Relaxed crystal structures

Fr2BeVF6 (Pmc21), relaxed in r2SCAN+U:
{"group": "Pmc2_1", "cell": {"a": 6.295, "b": 12.274, "c": 5.132}, "sites": [["Fr", "2b", 0.5, 0.1454, 0.2133], ["Fr", "2a", 0, 0.3294, 0.75], ["Be", "2b", 0.5, 0.4317, 0.3016], ["V", "2a", 0, -0.0005, -0.0385], ["F", "2a", 0, 0.1317, 0.21], ["F", "4c", 0.2194, 0.9289, 0.2123], ["F", "2b", 0.5, 0.5334, 0.1076], ["F", "4c", 0.2955, 0.3684, 0.2563]]}

Cs2BeVF6 (Pmc21), relaxed in r2SCAN+U:
{"group": "Pmc2_1", "cell": {"a": 6.163, "b": 12.033, "c": 5.088}, "sites": [["Cs", "2b", 0.5, 0.1453, 0.21], ["Cs", "2a", 0, 0.3288, 0.7557], ["Be", "2b", 0.5, 0.4306, 0.3116], ["V", "2a", 0, -0.0008, 0.9566], ["F", "2a", 0, 0.1346, 0.204], ["F", "4c", 0.225, 0.9274, 0.2079], ["F", "2b", 0.5, 0.5363, 0.122], ["F", "4c", 0.2915, 0.3665, 0.2624]]}
